Relaxed surfaces of MoO3 (Pc)

Miller indices refer to the conventional cell with roughly a = 3.9 Å, b = 12.2 Å, c = 12.3 Å, beta = 89.3°. A slab's termination, or an adsorbate's site, needn't be the most stable one. Unless it was free, the lattice is the bulk crystal's, which may come from another functional.

A (010) slab (20 Mo and 60 O atoms), relaxed in r2SCAN with the first 64 atoms held:
80
Lattice="7.8109 0 0 -0.1663 12.2862 0 0 0 31.0993" pbc="T T F"
O -0.166 12.26 9.362
O 3.739 12.26 9.362
O -0.08 6.942 9.534
O 3.825 6.942 9.534
O 1.838 8.662 10.323
O 5.743 8.662 10.323
Mo 0.117 8.46 10.392
Mo 4.022 8.46 10.392
Mo 0.072 12.125 11.11
Mo 3.977 12.125 11.11
O 3.764 10.383 11.226
O 7.669 10.383 11.226
O 3.877 1.891 11.323
O 7.783 1.891 11.323
O 1.795 12.273 11.259
O 5.701 12.273 11.259
O 3.796 7.893 12.07
O 7.701 7.893 12.07
O 1.917 3.565 12.22
O 5.823 3.565 12.22
Mo 0.191 3.351 12.292
Mo 4.097 3.351 12.292
O -0.069 5.296 12.914
O 3.836 5.296 12.914
O 3.892 0.07 13.168
O 7.797 0.07 13.168
O 1.862 7.035 13.739
O 5.767 7.035 13.739
Mo 0.142 6.824 13.784
Mo 4.047 6.824 13.784
O 0.001 2.609 13.88
O 3.907 2.609 13.88
O -0.082 8.753 14.717
O 3.824 8.753 14.717
Mo 0.225 0.681 14.813
Mo 4.13 0.681 14.813
O 1.945 0.892 14.858
O 5.85 0.892 14.858
O 3.809 6.213 15.429
O 7.714 6.213 15.429
O -0.153 11.439 15.683
O 3.753 11.439 15.683
Mo 0.108 9.494 16.305
Mo 4.014 9.494 16.305
O 1.834 9.708 16.377
O 5.74 9.708 16.377
O 3.879 1.75 16.527
O 7.784 1.75 16.527
O 1.879 6.13 17.338
O 5.784 6.13 17.338
O 3.794 8.034 17.274
O 7.7 8.034 17.274
O 3.847 4.239 17.371
O 7.752 4.239 17.371
Mo 0.155 5.982 17.487
Mo 4.06 5.982 17.487
Mo 0.2 2.317 18.205
Mo 4.105 2.317 18.205
O 1.921 2.519 18.274
O 5.826 2.519 18.274
O 0.003 0.799 19.063
O 3.908 0.799 19.063
O -0.083 6.117 19.235
O 3.822 6.117 19.235
O 3.733 10.785 6.08
O 7.637 10.786 6.08
Mo 0.076 11.003 7.726
Mo 3.982 11.002 7.726
O 1.809 11.384 7.824
O 5.714 11.384 7.825
O -0.123 9.473 8.569
O 3.783 9.472 8.568
O -0.038 3.332 20.031
O 3.867 3.33 20.026
O 1.895 5.244 20.78
O 5.797 5.242 20.771
Mo 0.161 4.862 20.873
Mo 4.065 4.858 20.873
O 3.822 4.635 22.519
O 7.715 4.647 22.518
